Relaxed crystal structures

Tl2Ba2Ca3Cu4O12 (I4/mmm), relaxed in r2SCAN+rVV10:
{"group": "I4/mmm", "cell": {"a": 3.826, "c": 42.357}, "sites": [["Tl", "4e", 0, 0, 0.2767], ["Ba", "4e", 0, 0, 0.1566], ["Ca", "2a", 0, 0, 0], ["Ca", "4e", 0, 0, 0.0746], ["Cu", "4e", 0, 0, 0.3903], ["Cu", "4e", 0, 0, 0.4628], ["O", "4e", 0, 0, 0.2282], ["O", "4e", 0, 0, 0.3241], ["O", "8g", 0, 0.5, 0.037], ["O", "8g", 0, 0.5, 0.1105]]}

Ba2LaCu3O7 (Pmmm), relaxed in r2SCAN+rVV10:
{"group": "Pmmm", "cell": {"a": 3.874, "b": 3.9, "c": 11.708}, "sites": [["Ba", "2q", 0, 0, 0.3214], ["La", "1a", 0, 0, 0], ["Cu", "1h", 0.5, 0.5, 0.5], ["Cu", "2t", 0.5, 0.5, 0.1568], ["O", "1d", 0.5, 0, 0.5], ["O", "2r", 0, 0.5, 0.1352], ["O", "2s", 0.5, 0, 0.1342], ["O", "2t", 0.5, 0.5, 0.3429]]}
